Computed properties of SrCaFeN2 (C2/m)

SrCaFeN2 was built from BaCaFeN2 (C2/m; itself a constructed crystal) by replacing Ba by Sr.

Structure relaxed by PBEsol in the program Quantum ESPRESSO. Relaxed separately: the machine-learned potential PET-OMat-S.

Computing times, on virtual CPUs of a shared Intel Xeon server
Method | k-points | One run
PBEsol (Quantum ESPRESSO) | 7×7×5 | 3.5 min on 16 CPUs
HSE06 (VASP) | 4×4×3 | not given
PET-OMat-S | n/a | under 1 s on 1 CPU
One run is the wall time to compute the 10-atom cell from scratch, at fixed geometry with those k-points, plus any analysis of its bands, orbitals and charges, which differs between methods.

The density of states is a broadened average over interpolated bands, and can be 20% or more from the value at the Fermi level itself. Bulk SrCaFeN2 was computed with parallel spins. At its relaxed geometry under PBEsol, one antiparallel start ends about 50 meV per magnetic atom lower, so the moment, gap and stability given are not the ground state's.

data_SrCaFeN2
_symmetry_space_group_name_H-M 'C2/m'
_symmetry_Int_Tables_number 12
_cell_length_a 11.372
_cell_length_b 4.973
_cell_length_c 7.208
_cell_angle_alpha 90
_cell_angle_beta 125.62
_cell_angle_gamma 90
loop_
_atom_site_label
_atom_site_fract_x
_atom_site_fract_y
_atom_site_fract_z
N1 0.1931 0 0.6131
N2 0.4852 0 0.1805
Ca1 0.3151 0 0.4247
Fe1 0.6261 0 0.1345
Sr1 0.0595 0 0.7948

Formation energy (eV/atom): PBEsol gives −0.752, PET-OMat-S gives −0.697
Spin moment per atom (μB): PBEsol gives 0.40
Volume per atom (Å³): PBEsol gives 16.57, PET-OMat-S gives 17.57
Bulk modulus (GPa): PET-OMat-S gives 46
Density of states at E_F (states/eV per atom): PBEsol gives 0.20

It has no band gap in PBEsol, and the states at the Fermi level are mainly Fe d and N p. PBEsol+DMFT in the program w2dynamics has no result, as its moments came out too far above those with which the cell was relaxed.

At 0 K, PET-OMat-S finds no imaginary vibration in a supercell of 80 atoms.